Relaxed structures from a DFT study of these cases:
- the reaction Mo(NtBu)2(NMe2)2 → MoC12H30N4* (in which the surface's N-Si bond parts; Mo(NtBu)2(NMe2)2 = bis(tert-butylimido)bis(dimethylamido)molybdenum) on amorphous Si3N4 with 4.3 NH2 and 4.3 NH per nm²
- the reaction N-H* + Mo(NtBu)2(NMe2)2 → N-Mo(NtBu)(NHtBu)(NMe2)2* (Mo(NtBu)2(NMe2)2 = bis(tert-butylimido)bis(dimethylamido)molybdenum) on amorphous Si3N4 with 4.3 NH2 and 4.3 NH per nm²
- the reaction N-H* + Mo(NtBu)2(NMe2)2 → N-Mo(NtBu)2(NMe2)* + HNMe2 (Mo(NtBu)2(NMe2)2 = bis(tert-butylimido)bis(dimethylamido)molybdenum) on amorphous Si3N4 with 4.3 NH2 and 4.3 NH per nm²
- bis(tert-butylimido)bis(dimethylamido)molybdenum adsorbed on amorphous Si3N4 with 4.3 NH2 and 4.3 NH per nm²

They can include metastable forms and reference structures, such as a clean host or a free molecule. Learned potentials proposed many of the starting structures, and made any amorphous part.

A slab (C12H86MoN96Si62), relaxed in r2SCAN+rVV10 with the first 78 atoms held:
257
Lattice="14.8504 0 0 -0.2059 15.6823 0 0 0 32.5" pbc="T T F"
H 13.02 4.703 6
H 5.492 12.544 6
H 11.577 2.737 6.169
H 2.224 5.796 6.18
H 4.048 10.578 6.169
H 9.546 13.637 6.18
H 4.895 0.087 6.398
H 6.408 2.757 6.418
H 12.217 7.928 6.398
H 13.73 10.598 6.418
H 0.223 4.558 6.589
H 7.545 12.399 6.589
H 4.157 3.87 6.727
H 11.479 11.711 6.727
H 0.017 7.137 6.786
H 7.34 14.978 6.786
Si 12.192 3.86 6.898
Si 4.664 11.701 6.898
H 9.923 7.277 7.009
H 2.395 15.118 7.009
H 13.265 0.943 7.178
H 5.736 8.784 7.178
N 12.342 7.451 7.282
N 4.814 15.292 7.282
H 1.965 1.413 7.474
N 8.97 2.868 7.483
N 0.587 4.529 7.536
Si 2.178 5.07 7.478
H 9.287 9.254 7.474
N 1.441 10.709 7.483
N 7.909 12.37 7.536
Si 9.501 12.911 7.478
N 3.631 4.099 7.553
H 8.647 6.42 7.608
H 5.314 6.986 7.606
N 10.953 11.94 7.553
H 1.118 14.262 7.608
H 12.636 14.827 7.606
Si 7.124 2.7 7.714
N 10.98 4.927 7.706
Si 14.446 10.541 7.714
N 3.452 12.768 7.706
N 5.484 6.014 7.828
N 12.807 13.855 7.828
Si 10.975 6.671 7.867
Si 13.918 7.426 7.882
Si 3.447 14.512 7.867
Si 6.389 15.267 7.882
N 8.33 5.551 8.019
N 0.802 13.392 8.019
N 13.073 3.293 8.276
N 5.545 11.134 8.276
N 2.119 1.667 8.433
Si 9.514 4.366 8.401
N 9.441 9.508 8.433
Si 1.986 12.207 8.401
N 6.909 1.189 8.522
Si 13.011 1.568 8.501
N 14.232 9.03 8.522
Si 5.483 9.41 8.501
Si 4.238 5.205 8.708
Si 11.56 13.046 8.708
Si 14.318 4.451 8.774
Si 6.811 5.541 8.783
N 2.79 6.118 8.84
Si 6.79 12.292 8.774
Si 14.133 13.382 8.783
N 10.112 13.959 8.84
Si 9.845 1.893 8.914
N 6.641 3.792 8.904
Si 2.317 9.734 8.914
N 13.964 11.633 8.904
N 11.346 1.037 8.985
N 3.818 8.878 8.985
N 14.023 6.166 9.137
N 6.495 14.007 9.137
N 10.729 7.092 9.543
N 3.201 14.934 9.543
Si 3.164 1.044 9.631
N 14.38 1.156 9.571
Si 0.954 2.17 9.612
Si 10.448 8.85 9.638
N 6.862 8.947 9.567
Si 8.264 9.999 9.616
N 9.852 3.399 9.785
Si 2.98 7.556 9.771
N 2.315 11.222 9.781
Si 10.21 15.388 9.843
N 9.017 0.716 9.878
N 4.624 1.761 10.038
N 0.475 3.778 10.007
N 1.537 8.53 9.958
N 11.933 9.518 9.988
Si 12.852 10.918 10.006
N 7.759 11.606 9.993
Si 5.547 3.202 10.109
Si 7.379 1.159 10.239
Si 14.704 8.892 10.21
N 4.509 4.579 10.295
N 12.002 12.361 10.337
N 13.741 14.223 10.298
N 6.426 6.306 10.4
N 2.111 1.805 10.817
Si 13.805 6.291 10.848
N 9.429 9.645 10.822
Si 6.327 14.212 10.825
Si 14.528 0.008 10.906
Si 7.083 7.794 10.953
Si 10.997 6.239 11.141
N 14.039 10.262 11.119
Si 3.546 14.119 11.102
N 6.386 0.137 11.249
N 6.735 2.56 11.192
N 3.948 7.385 11.198
N 13.698 7.908 11.216
N 12.517 5.291 11.302
Si 4.972 5.928 11.271
N 5.042 13.201 11.313
Si 2.69 11.251 11.426
Si 10.151 3.366 11.452
H 1.133 6.483 11.46
Si 13.082 13.174 11.475
N 10.839 15.179 11.458
Si 4.985 1.07 11.647
Si 12.309 8.874 11.615
Si 8.05 12.172 11.603
N 7.779 13.82 11.573
N 0.907 15.076 11.614
Si 0.697 4.245 11.68
N 0.359 5.887 11.733
N 4.228 10.507 11.745
N 2.493 12.92 11.729
N 11.695 2.599 11.774
N 8.458 7.183 11.754
N 9.978 5.035 11.856
N 11.114 7.692 12.138
Si 4.557 8.811 12.157
N 9.657 12.124 12.21
N 3.569 15.531 12.154
N 13.687 0.679 12.288
Si 11.938 0.91 12.266
Si 2.623 2.442 12.328
N 6.269 8.615 12.273
Si 9.998 10.441 12.275
N 14.529 12.533 12.27
N 9.096 2.432 12.407
Si 12.7 3.885 12.366
Si 5.241 11.796 12.37
Si 1.023 13.542 12.372
N 2.224 4.085 12.498
N 1.596 10.527 12.536
Si -0.069 10.859 12.535
Si 10.456 13.71 12.52
H 7.948 14.3 12.453
N 14.358 3.377 12.568
N 6.898 11.323 12.595
N 4.295 2.258 12.731
Si 7.513 2.994 12.726
Si 8.551 5.672 12.7
N 11.654 10.128 12.672
H 4.76 3.16 12.766
H 12.103 11.03 12.799
N 4.729 5.483 12.929
Si 9.519 7.911 12.908
N 12.099 13.328 12.857
Si 1.941 15.66 12.867
H 1.919 9.709 13.038
N 7.34 4.613 13.051
H 9.541 1.909 13.152
Si 14.673 1.814 13.284
H 5.638 5.138 13.328
Si 7.225 9.736 13.287
N 1.57 1.508 13.358
H 1.208 6.387 13.428
N 8.972 9.51 13.355
Si 3.165 5.122 13.507
N 3.825 8.685 13.735
H 12.528 13.36 13.768
N 9.53 14.287 13.834
N 11.368 0.943 13.913
H 7.058 0.988 13.885
H 2.487 7.366 13.895
N 1.495 14.321 13.872
N 7.011 1.987 14.044
N 12.236 4.214 14.011
N 2.084 6.416 13.958
N 9.175 6.664 14.018
N 14.202 10.183 13.987
N 4.675 12.067 13.998
H 11.361 4.715 14.116
H 3.707 12.363 14.051
H 3.853 9.584 14.208
H 13.228 10.031 14.199
H 9.669 15.226 14.181
H 11.488 1.874 14.303
H 4.334 8.041 14.334
H 11.796 0.277 14.543
H 6.148 2.194 14.523
H 12.964 4.705 14.517
H 5.234 12.728 14.525
H 9.156 13.634 14.504
H 13.396 7.121 14.639
H 2.104 13.9 14.558
H 0.154 7.832 14.709
H 9.695 6.352 14.821
H -0.08 10.268 14.815
N 14.239 1.905 14.939
N 6.642 9.646 14.903
H 3.801 2.473 15.041
H 13.371 2.36 15.181
N 3.406 4.555 15.232
H 5.963 10.352 15.16
H 2.102 2.876 15.318
C 14.236 7.356 15.309
H 5.527 4.295 15.37
H 14.425 1.105 15.526
C 3.126 3.142 15.578
H 4.975 5.962 15.567
H 7.365 9.572 15.603
C 4.734 4.923 15.79
N 14.726 6.162 15.975
H 13.88 8.094 16.045
Mo 1.82 5.898 16.228
H 2.789 10.058 16.287
H 12.736 5.601 16.361
H 4.389 9.334 16.532
H 3.263 3.018 16.65
N 2.478 7.451 16.706
H 4.709 4.79 16.873
C 13.711 5.625 16.864
C 3.465 9.632 17.031
H 13.962 4.613 17.171
N 1.73 4.878 17.645
C 2.815 8.425 17.716
H 0.826 9.287 17.687
H 13.59 6.254 17.759
H 3.701 10.402 17.769
H 1.512 2.196 17.853
H 4.695 7.478 18.226
H -0.03 2.925 18.302
C 1.517 8.851 18.412
C 1 2.77 18.625
H 3.694 3.244 18.658
C 3.786 7.815 18.728
C 1.702 4.114 18.864
H 1.033 7.985 18.868
H 3.323 6.959 19.22
H 1.725 9.591 19.188
C 3.136 3.869 19.356
H 0.988 2.185 19.548
H 3.67 4.812 19.478
H 4.061 8.549 19.489
H 14.772 5.128 19.586
C 0.937 4.919 19.924
H 1.439 5.867 20.121
H 3.108 3.357 20.32
H 0.884 4.352 20.856

A slab (C12H86MoN96Si62), relaxed in r2SCAN+rVV10 with the first 78 atoms held:
257
Lattice="14.8504 0 0 -0.2059 15.6823 0 0 0 32.5" pbc="T T F"
H 13.02 4.703 6
H 5.492 12.544 6
H 11.577 2.737 6.169
H 2.224 5.796 6.18
H 4.048 10.578 6.169
H 9.546 13.637 6.18
H 4.895 0.087 6.398
H 6.408 2.757 6.418
H 12.217 7.928 6.398
H 13.73 10.598 6.418
H 0.223 4.558 6.589
H 7.545 12.399 6.589
H 4.157 3.87 6.727
H 11.479 11.711 6.727
H 0.017 7.137 6.786
H 7.34 14.978 6.786
Si 12.192 3.86 6.898
Si 4.664 11.701 6.898
H 9.923 7.277 7.009
H 2.395 15.118 7.009
H 13.265 0.943 7.178
H 5.736 8.784 7.178
N 12.342 7.451 7.282
N 4.814 15.292 7.282
H 1.965 1.413 7.474
N 8.97 2.868 7.483
N 0.587 4.529 7.536
Si 2.178 5.07 7.478
H 9.287 9.254 7.474
N 1.441 10.709 7.483
N 7.909 12.37 7.536
Si 9.501 12.911 7.478
N 3.631 4.099 7.553
H 8.647 6.42 7.608
H 5.314 6.986 7.606
N 10.953 11.94 7.553
H 1.118 14.262 7.608
H 12.636 14.827 7.606
Si 7.124 2.7 7.714
N 10.98 4.927 7.706
Si 14.446 10.541 7.714
N 3.452 12.768 7.706
N 5.484 6.014 7.828
N 12.807 13.855 7.828
Si 10.975 6.671 7.867
Si 13.918 7.426 7.882
Si 3.447 14.512 7.867
Si 6.389 15.267 7.882
N 8.33 5.551 8.019
N 0.802 13.392 8.019
N 13.073 3.293 8.276
N 5.545 11.134 8.276
N 2.119 1.667 8.433
Si 9.514 4.366 8.401
N 9.441 9.508 8.433
Si 1.986 12.207 8.401
N 6.909 1.189 8.522
Si 13.011 1.568 8.501
N 14.232 9.03 8.522
Si 5.483 9.41 8.501
Si 4.238 5.205 8.708
Si 11.56 13.046 8.708
Si 14.318 4.451 8.774
Si 6.811 5.541 8.783
N 2.79 6.118 8.84
Si 6.79 12.292 8.774
Si 14.133 13.382 8.783
N 10.112 13.959 8.84
Si 9.845 1.893 8.914
N 6.641 3.792 8.904
Si 2.317 9.734 8.914
N 13.964 11.633 8.904
N 11.346 1.037 8.985
N 3.818 8.878 8.985
N 14.023 6.166 9.137
N 6.495 14.007 9.137
N 10.729 7.092 9.543
N 3.201 14.934 9.543
Si 3.14 1.027 9.626
N 14.387 1.168 9.561
Si 0.962 2.192 9.616
Si 10.462 8.867 9.627
N 6.86 9.012 9.559
Si 8.285 10.036 9.615
N 9.86 3.391 9.79
Si 2.902 7.545 9.838
N 2.333 11.232 9.788
Si 10.223 15.387 9.838
N 9.027 0.711 9.892
N 1.5 8.55 9.891
N 4.625 1.682 9.99
Si 5.54 3.096 10.038
N 0.448 3.79 9.996
N 11.947 9.524 9.997
Si 12.865 10.936 10.038
N 7.769 11.633 9.998
Si 7.38 1.088 10.218
Si 14.705 8.925 10.216
N 4.677 4.536 10.344
N 6.417 6.389 10.314
N 12.001 12.375 10.343
N 13.743 14.226 10.315
N 2.149 1.865 10.806
Si 13.798 6.344 10.822
N 9.473 9.709 10.806
Si 6.27 14.185 10.823
Si 14.511 0.031 10.897
Si 6.985 7.875 10.893
N 6.78 2.484 11.099
Si 11.023 6.26 11.1
N 14.112 10.324 11.094
Si 3.495 14.102 11.101
N 6.357 0.112 11.254
N 12.508 5.326 11.269
N 13.681 7.953 11.254
N 4.981 13.166 11.274
Si 2.657 11.257 11.45
Si 10.177 3.416 11.456
Si 5.72 5.373 11.51
N 3.517 7.368 11.459
Si 13.048 13.207 11.509
N 10.839 15.211 11.458
Si 4.928 1.017 11.611
Si 0.702 4.341 11.619
N 0.394 5.976 11.589
N 8.429 7.315 11.609
Si 12.251 8.856 11.613
Si 8.027 12.183 11.621
N 7.715 13.818 11.596
N 0.896 15.149 11.617
N 11.704 2.665 11.844
N 9.954 5.097 11.76
N 4.183 10.501 11.83
N 2.428 12.935 11.762
N 11.077 7.674 12.139
N 3.547 15.515 12.14
N 2.305 4.33 12.241
N 9.633 12.172 12.234
N 13.685 0.746 12.265
Si 11.933 0.947 12.278
Si 2.687 2.664 12.26
N 6.162 8.587 12.263
Si 4.41 8.786 12.273
Si 10.017 10.508 12.258
Si 12.735 3.988 12.401
N 7.166 4.762 12.369
Si 8.52 5.789 12.419
Si 5.209 11.822 12.398
N 14.49 12.592 12.376
Si 0.993 13.624 12.427
N 9.074 2.657 12.522
Si 3.1 5.922 12.544
H 0.53 6.463 12.467
N 1.558 10.493 12.516
Si -0.08 10.909 12.541
Si 10.432 13.761 12.537
H 7.847 14.306 12.474
N 4.327 2.327 12.585
Si 7.434 3.074 12.55
N 14.396 3.466 12.579
N 11.664 10.179 12.582
N 6.873 11.306 12.584
Si 2.142 0.119 12.836
Si 9.468 7.966 12.832
N 4.752 5.658 12.9
N 12.082 13.5 12.894
Si 14.689 1.882 13.219
H 9.483 2.069 13.241
Si 7.169 9.721 13.221
H 1.972 9.903 13.23
N 1.608 1.702 13.306
N 8.945 9.549 13.314
H 4.848 2.663 13.39
H 12.123 10.442 13.447
H 5.09 5.191 13.73
H 12.413 13.024 13.721
N 2.132 6.477 13.839
N 9.483 14.301 13.846
N 11.327 0.918 13.912
N 8.997 6.651 13.872
N 3.805 8.761 13.906
N 1.472 14.485 13.881
N 6.696 2.526 14.009
N 12.321 4.594 13.96
N 14.07 10.341 14.029
N 4.779 12.397 13.964
H 11.417 5.031 14.066
H 3.862 12.803 14.081
H 6.702 1.532 14.202
H 2.153 7.425 14.177
H 14.157 9.351 14.225
H 9.492 15.25 14.184
H 11.575 0.075 14.419
H 11.737 1.693 14.426
H 1.594 5.831 14.392
H 4.042 7.915 14.413
H 4.215 9.533 14.424
H 8.926 13.659 14.383
H 9.55 6.278 14.629
H 2.047 14.11 14.622
H 5.023 11.803 14.745
N 14.042 1.821 14.829
H 12.541 4.006 14.753
N 6.531 9.636 14.832
H 14.379 10.855 14.845
H 6.934 3.01 14.874
H 7.277 15.501 14.976
H 3.793 3.716 15.124
H 6.374 8.684 15.142
H 13.926 0.877 15.178
H 4.088 1.203 15.341
H 9.074 3.963 15.255
H 7.106 5.424 15.25
H 14.614 2.327 15.495
H 2.094 3.477 15.53
H 7.147 10.076 15.506
H 6.676 13.918 15.476
H 5.604 15.312 15.543
C 6.635 14.988 15.695
H 2.417 0.982 15.872
C 3.083 3.67 15.953
C 3.432 1.196 16.215
C 8.917 3.796 16.333
C 6.971 5.221 16.322
H 3.081 4.638 16.459
H 9.284 2.798 16.572
H 5.908 5.264 16.564
H 9.195 15.486 16.614
N 7.514 3.921 16.681
H 3.76 0.407 16.895
C 3.484 2.552 16.923
H 9.531 4.531 16.875
H 7.483 6.031 16.862
H 8.72 13.84 17.069
C 7.096 15.286 17.125
C 8.571 14.899 17.291
N 7.175 1.01 17.408
N 4.818 2.826 17.39
H 1.515 2.359 17.812
Mo 6.516 2.599 17.766
H 6.333 13.431 17.958
H 5.186 14.784 18.015
C 2.543 2.546 18.134
C 6.235 14.506 18.125
H 8.901 15.089 18.314
H 2.577 3.507 18.65
H 2.836 1.764 18.836
H 6.544 14.733 19.147
N 6.714 2.887 19.7
H 8.434 1.697 19.861
H 4.993 4.064 19.909
C 7.77 2.288 20.491
C 5.79 3.644 20.52
H 8.369 3.057 20.997
H 6.305 4.467 21.034
H 7.353 1.632 21.269
H 5.339 3.005 21.293

A slab (C12H86MoN96Si62), relaxed in r2SCAN+rVV10 with the first 78 atoms held:
257
Lattice="14.8504 0 0 -0.2059 15.6823 0 0 0 32.5" pbc="T T F"
H 13.02 4.703 6
H 5.492 12.544 6
H 11.577 2.737 6.169
H 2.224 5.796 6.18
H 4.048 10.578 6.169
H 9.546 13.637 6.18
H 4.895 0.087 6.398
H 6.408 2.757 6.418
H 12.217 7.928 6.398
H 13.73 10.598 6.418
H 0.223 4.558 6.589
H 7.545 12.399 6.589
H 4.157 3.87 6.727
H 11.479 11.711 6.727
H 0.017 7.137 6.786
H 7.34 14.978 6.786
Si 12.192 3.86 6.898
Si 4.664 11.701 6.898
H 9.923 7.277 7.009
H 2.395 15.118 7.009
H 13.265 0.943 7.178
H 5.736 8.784 7.178
N 12.342 7.451 7.282
N 4.814 15.292 7.282
H 1.965 1.413 7.474
N 8.97 2.868 7.483
N 0.587 4.529 7.536
Si 2.178 5.07 7.478
H 9.287 9.254 7.474
N 1.441 10.709 7.483
N 7.909 12.37 7.536
Si 9.501 12.911 7.478
N 3.631 4.099 7.553
H 8.647 6.42 7.608
H 5.314 6.986 7.606
N 10.953 11.94 7.553
H 1.118 14.262 7.608
H 12.636 14.827 7.606
Si 7.124 2.7 7.714
N 10.98 4.927 7.706
Si 14.446 10.541 7.714
N 3.452 12.768 7.706
N 5.484 6.014 7.828
N 12.807 13.855 7.828
Si 10.975 6.671 7.867
Si 13.918 7.426 7.882
Si 3.447 14.512 7.867
Si 6.389 15.267 7.882
N 8.33 5.551 8.019
N 0.802 13.392 8.019
N 13.073 3.293 8.276
N 5.545 11.134 8.276
N 2.119 1.667 8.433
Si 9.514 4.366 8.401
N 9.441 9.508 8.433
Si 1.986 12.207 8.401
N 6.909 1.189 8.522
Si 13.011 1.568 8.501
N 14.232 9.03 8.522
Si 5.483 9.41 8.501
Si 4.238 5.205 8.708
Si 11.56 13.046 8.708
Si 14.318 4.451 8.774
Si 6.811 5.541 8.783
N 2.79 6.118 8.84
Si 6.79 12.292 8.774
Si 14.133 13.382 8.783
N 10.112 13.959 8.84
Si 9.845 1.893 8.914
N 6.641 3.792 8.904
Si 2.317 9.734 8.914
N 13.964 11.633 8.904
N 11.346 1.037 8.985
N 3.818 8.878 8.985
N 14.023 6.166 9.137
N 6.495 14.007 9.137
N 10.729 7.092 9.543
N 3.201 14.934 9.543
Si 3.14 1.028 9.628
N 14.387 1.167 9.56
Si 0.962 2.193 9.616
Si 10.462 8.867 9.627
N 6.861 9.014 9.559
Si 8.286 10.038 9.615
N 9.858 3.391 9.789
Si 2.903 7.545 9.837
N 2.331 11.232 9.787
Si 10.223 15.387 9.839
N 9.027 0.71 9.892
N 1.501 8.55 9.892
N 4.625 1.683 9.993
Si 5.542 3.097 10.04
N 0.446 3.79 9.998
N 11.947 9.524 9.996
Si 12.866 10.936 10.038
N 7.768 11.634 10
Si 7.381 1.09 10.219
Si 14.705 8.924 10.215
N 4.678 4.538 10.344
N 6.417 6.394 10.312
N 12.001 12.374 10.343
N 13.743 14.225 10.315
N 2.148 1.867 10.807
Si 13.8 6.342 10.824
N 9.474 9.711 10.806
Si 6.271 14.187 10.824
Si 14.512 0.031 10.897
Si 6.988 7.878 10.892
N 6.784 2.487 11.099
Si 11.026 6.259 11.1
N 14.112 10.322 11.094
Si 3.495 14.102 11.103
N 6.357 0.113 11.255
N 12.51 5.324 11.271
N 13.682 7.952 11.253
N 4.984 13.168 11.28
Si 2.656 11.256 11.446
Si 10.179 3.415 11.452
Si 5.721 5.377 11.508
N 3.521 7.368 11.456
Si 13.048 13.206 11.509
N 10.839 15.211 11.459
Si 4.927 1.018 11.615
Si 0.702 4.339 11.622
N 0.394 5.974 11.592
N 8.431 7.316 11.609
Si 12.253 8.856 11.612
Si 8.028 12.187 11.622
N 7.718 13.822 11.595
N 0.897 15.147 11.616
N 11.706 2.663 11.832
N 9.957 5.095 11.76
N 4.183 10.497 11.816
N 2.43 12.933 11.763
N 11.079 7.674 12.138
N 3.545 15.516 12.136
N 2.306 4.33 12.245
N 9.633 12.174 12.236
N 13.685 0.745 12.264
Si 11.934 0.948 12.275
Si 2.688 2.662 12.263
N 6.166 8.592 12.263
Si 4.414 8.786 12.267
Si 10.018 10.509 12.258
Si 12.735 3.981 12.4
N 7.166 4.768 12.365
Si 8.523 5.791 12.418
Si 5.206 11.814 12.393
N 14.49 12.59 12.375
Si 0.992 13.623 12.426
N 9.076 2.653 12.518
Si 7.439 3.083 12.548
Si 3.102 5.923 12.54
H 0.536 6.459 12.473
N 1.56 10.495 12.519
Si -0.08 10.907 12.541
Si 10.433 13.764 12.542
H 7.848 14.314 12.471
N 4.328 2.328 12.588
N 14.397 3.463 12.584
N 11.665 10.18 12.581
N 6.872 11.315 12.59
Si 2.142 0.116 12.839
Si 9.471 7.966 12.831
N 4.755 5.661 12.9
N 12.083 13.501 12.895
Si 14.691 1.877 13.224
H 9.49 2.08 13.245
Si 7.172 9.725 13.224
H 1.968 9.887 13.22
N 1.612 1.698 13.31
N 8.946 9.549 13.312
H 4.84 2.659 13.401
H 12.123 10.442 13.447
H 5.093 5.176 13.719
H 12.415 13.03 13.724
N 2.126 6.497 13.823
N 11.325 0.93 13.906
N 9.004 6.649 13.872
N 3.817 8.765 13.905
N 9.495 14.299 13.862
N 1.468 14.48 13.879
N 6.706 2.562 14.017
N 12.308 4.562 13.965
N 14.071 10.334 14.028
N 4.744 12.342 13.976
H 11.379 4.94 14.088
H 3.769 12.584 14.093
H 2.197 7.439 14.174
H 14.156 9.343 14.218
H 9.464 15.255 14.178
H 6.789 1.588 14.277
H 11.55 0.087 14.424
H 11.729 1.706 14.422
H 1.657 5.848 14.432
H 4.078 7.926 14.413
H 4.222 9.545 14.414
H 8.899 13.664 14.365
H 9.579 6.273 14.612
H 2.042 14.108 14.622
H 12.579 3.984 14.748
H 5.047 11.726 14.721
N 14.055 1.8 14.836
N 6.536 9.65 14.837
H 14.382 10.843 14.846
H 4.851 0.717 14.911
H 6.859 3.116 14.857
H 7.125 15.524 14.94
H 13.888 0.85 15.147
H 4.258 14.692 15.119
H 6.387 8.7 15.158
H 3.58 4.281 15.317
H 6.557 13.9 15.317
H 14.678 2.232 15.509
H 3.212 2.552 15.482
H 9.057 3.687 15.458
H 7.415 5.496 15.524
H 7.152 10.1 15.504
H 1.916 3.744 15.593
C 4.461 15.622 15.654
C 2.963 3.55 15.844
C 6.845 14.858 15.759
H 3.791 0.231 16.238
H 7.72 14.726 16.4
C 8.781 3.393 16.483
H 8.878 2.309 16.555
C 7.221 5.229 16.573
C 5.676 15.436 16.566
N 7.426 3.807 16.797
H 6.198 5.505 16.825
N 6.285 1.014 17.139
H 9.51 3.852 17.167
H 7.902 5.836 17.188
H 3.46 5.808 17.317
H 5.016 13.508 17.3
C 3.193 3.656 17.352
N 4.583 3.41 17.633
H 1.795 5.294 17.636
H 2.575 1.617 17.74
C 5.323 14.474 17.707
Mo 6.155 2.647 17.781
C 2.846 5.07 17.835
H 1.274 2.813 17.915
C 2.336 2.623 18.09
H 4.505 14.884 18.303
H 6.184 14.32 18.361
H 3.024 5.162 18.908
H 2.525 2.669 19.164
H 7.72 0.779 19.54
N 6.574 2.526 19.697
H 5.449 4.218 20.216
C 7.355 1.466 20.301
C 6.053 3.445 20.688
H 8.218 1.875 20.844
H 6.751 0.897 21.024
H 6.868 3.933 21.24
H 5.429 2.915 21.424
